Relaxed surfaces of Na6SnMgAl3ScO12 (C2)

Miller indices refer to the conventional cell with roughly a = 5.2 Å, b = 9.0 Å, c = 11.2 Å, beta = 108.0°. A slab's termination, or an adsorbate's site, needn't be the most stable one. Unless it was free, the lattice is the bulk crystal's, which may come from another functional.

A (132) slab (15 Al, 5 Mg, 30 Na, 60 O, 5 Sc and 5 Sn atoms), relaxed in r2SCAN with the first 24 atoms held:
120
Lattice="8.9948 0 0 -2.9892 12.7393 0 0 0 24.0689" pbc="T T F"
O 5.982 2.801 11.811
O 0.1 9.236 11.818
O 5.906 9.244 11.813
O 0.097 2.88 11.918
O 2.924 2.899 11.946
Na 1.523 1.039 12.047
Na 4.487 1.023 12.021
Al 1.502 4.233 12.032
Sn 4.501 4.234 12.033
Mg 7.499 4.234 12.033
Na -1.508 7.419 12.006
Na 1.519 7.434 12.024
Na 4.497 7.445 12.043
O 3.003 9.323 11.952
Sc -1.495 10.6 12.028
Al 1.504 10.601 12.029
Al 4.504 10.602 12.03
Na 7.49 1.042 12.053
O 0.1 5.587 12.148
O 2.925 5.577 12.117
O 3.006 11.869 12.109
O 0.098 11.966 12.24
O 5.909 11.967 12.242
O 5.982 5.66 12.258
Na 1.545 4.605 7.416
Na 1.508 10.853 7.414
Na 4.553 10.944 7.401
O 2.972 12.728 7.399
O 2.913 0.047 7.539
O 0.14 0.075 7.506
Na 7.487 4.539 7.47
Na 4.469 4.639 7.522
O 0.144 6.492 7.532
O 5.856 6.51 7.52
O 2.9 2.632 7.649
Na -1.497 10.936 7.559
Sn 4.491 1.319 7.707
Mg 7.55 1.289 7.687
O 3.001 6.529 7.662
Sc -1.496 7.728 7.749
Al 1.467 1.268 7.82
O 0.13 2.709 7.759
O 5.964 2.768 7.817
O 3.006 8.998 7.763
Al 1.534 7.681 7.911
Al 4.468 7.695 7.909
O 0.128 9.105 7.908
O 5.876 9.115 7.916
O 1.499 1.37 9.689
O 4.587 1.457 9.742
O 1.421 7.834 9.748
O 7.417 1.486 9.758
Sn -0.001 2.828 9.831
Mg 3.003 2.82 9.84
Al 5.995 2.813 9.826
O 4.582 7.827 9.752
O -1.495 7.898 9.769
Na 3.039 12.343 9.843
Na 5.989 12.318 9.808
O 4.596 4.15 9.944
O 7.41 4.153 9.892
Na 0.003 5.996 9.867
Na 2.985 5.953 9.855
Na 6.012 5.988 9.85
Al 0.012 9.209 9.858
Sc 3.005 9.249 9.864
Al 5.995 9.212 9.856
O -1.49 10.449 9.921
Na 0.006 12.321 9.864
O 1.489 4.226 10.068
O 1.409 10.564 10.07
O 4.598 10.563 10.069
O 1.49 4.232 14.01
O 1.407 10.649 13.981
O 4.603 10.638 13.991
O 4.593 4.316 14.122
O -1.492 10.741 14.147
Na -0.008 2.472 14.198
Na 2.994 2.498 14.233
Na 6.023 2.493 14.182
O 7.411 4.328 14.162
Sn -0.001 5.642 14.236
Mg 3.005 5.646 14.226
Al 5.998 5.658 14.238
Na 2.996 8.875 14.193
Na 6.024 8.873 14.234
Al 0.013 11.992 14.204
Sc 3.003 11.953 14.191
Al 5.999 11.988 14.205
O 1.499 0.552 14.292
O 4.415 0.64 14.307
O 7.576 0.634 14.31
O -1.574 6.997 14.302
O 4.588 7.011 14.323
Na -0.003 8.891 14.253
O 1.504 7.088 14.379
Al 4.529 0.771 16.149
O 0.136 12.096 16.149
Al 7.462 0.776 16.151
O 5.969 5.696 16.239
Al 1.47 7.212 16.24
O 5.88 12.096 16.15
Sc 1.496 0.733 16.308
O 0.131 5.765 16.307
O 3.006 12.197 16.292
O 5.997 1.923 16.399
O 2.901 5.848 16.429
Sn 4.495 7.148 16.359
Mg -1.441 7.168 16.386
O -0.142 1.968 16.529
O 3.14 1.967 16.533
Na 4.549 3.816 16.539
O 2.919 8.437 16.511
Na -1.447 10.232 16.529
Na 7.458 3.85 16.579
O 0.142 8.399 16.557
Na 1.495 10.293 16.642
Na 4.493 10.348 16.648
Na 1.533 3.93 16.661
O 5.966 8.465 16.683

A (10-2) slab (15 Al, 5 Mg, 30 Na, 60 O, 5 Sc and 5 Sn atoms), relaxed in r2SCAN:
120
Lattice="8.9966 0 0 0 12.7456 0 0 0 24.0693" pbc="T T F"
Na 5.976 0.378 7.416
Na 3.031 6.701 7.408
Na 5.987 6.677 7.428
O 1.457 8.51 7.389
Na 3.01 0.384 7.482
Na 8.983 0.352 7.523
O 1.646 2.281 7.533
O 7.36 2.263 7.541
O 4.631 8.569 7.514
O 7.405 8.555 7.545
Na 8.984 6.653 7.565
O 7.396 11.146 7.641
O 4.502 2.3 7.68
Mg 3.047 9.802 7.68
Sn 8.983 9.834 7.704
O 4.622 11.21 7.748
Sc 0.006 3.498 7.767
O 4.499 4.77 7.782
Al 5.959 9.771 7.821
O 1.459 11.286 7.819
Al 3.038 3.464 7.921
Al 5.966 3.456 7.925
O 1.629 4.887 7.924
O 7.373 4.876 7.918
O 5.992 9.893 9.682
O 0.082 9.966 9.744
O 2.914 9.996 9.749
Na 7.469 1.735 9.84
O 2.92 3.599 9.766
O 6.083 3.602 9.764
O 0.003 3.671 9.783
Na 1.53 8.108 9.828
Na 4.483 8.09 9.813
Al 1.495 11.33 9.82
Sn 4.488 11.344 9.818
Mg 7.493 11.338 9.838
Na 1.525 1.756 9.863
Na 4.485 1.754 9.904
Al 1.509 4.987 9.864
Sc 4.502 5.016 9.888
Al 7.493 4.979 9.868
O 0.001 6.23 9.918
Na 7.483 8.093 9.866
O 0.088 12.676 9.932
O 2.906 12.661 9.896
O 2.903 6.33 10.077
O 6.101 6.321 10.089
O 5.979 12.744 10.067
O 1.586 5.018 11.825
O 7.42 5.012 11.833
O 1.476 11.327 11.795
O 4.581 11.398 11.9
O 7.42 11.415 11.946
Mg 2.992 0 12.035
Al 5.99 0 12.035
Sn 8.994 0 12.035
Na 2.984 3.202 12.049
Na 8.984 3.21 12.042
O 4.498 5.104 11.98
Sc 0.007 6.373 12.035
Al 2.994 6.373 12.035
Al 6.006 6.373 12.035
Na 2.984 9.543 12.02
Na 6.015 9.541 12.018
Na 8.984 9.536 12.027
O 7.42 1.331 12.123
Na 6.015 3.205 12.051
O 4.498 7.642 12.089
O 4.581 1.348 12.169
O 1.586 7.727 12.244
O 7.42 7.733 12.236
O 1.476 1.418 12.275
O 5.979 0.002 14.002
O 2.903 6.416 13.992
O 6.101 6.425 13.98
O 0.088 0.069 14.137
O 2.906 0.084 14.173
Al 1.495 1.416 14.25
Mg 7.493 1.407 14.231
Na 1.53 4.637 14.241
Na 7.483 4.653 14.204
O 0.001 6.516 14.151
Sc 4.502 7.73 14.182
Al 1.509 7.759 14.205
Al 7.493 7.767 14.201
Na 1.525 10.989 14.207
Na 4.485 10.992 14.165
Na 7.469 11.011 14.23
Sn 4.488 1.401 14.251
O 2.914 2.75 14.32
O 0.082 2.779 14.325
Na 4.483 4.656 14.257
O 0.003 9.074 14.286
O 2.92 9.146 14.303
O 6.083 9.144 14.305
O 5.992 2.853 14.388
O 1.629 7.859 16.146
Al 3.038 9.282 16.148
Al 5.966 9.29 16.145
Al 5.959 2.974 16.248
O 7.373 7.869 16.151
O 1.459 1.46 16.251
O 4.622 1.536 16.322
O 4.499 7.976 16.287
Sc 0.006 9.248 16.303
O 7.396 1.6 16.428
Mg 3.047 2.944 16.389
Sn 8.983 2.912 16.365
O 4.502 10.445 16.39
O 7.405 4.191 16.524
Na 8.984 6.092 16.504
O 1.646 10.465 16.536
O 7.36 10.482 16.528
Na 8.983 12.393 16.546
O 4.631 4.177 16.555
Na 5.987 6.069 16.641
Na 3.01 12.362 16.587
O 1.457 4.235 16.68
Na 3.031 6.045 16.661
Na 5.976 12.367 16.653
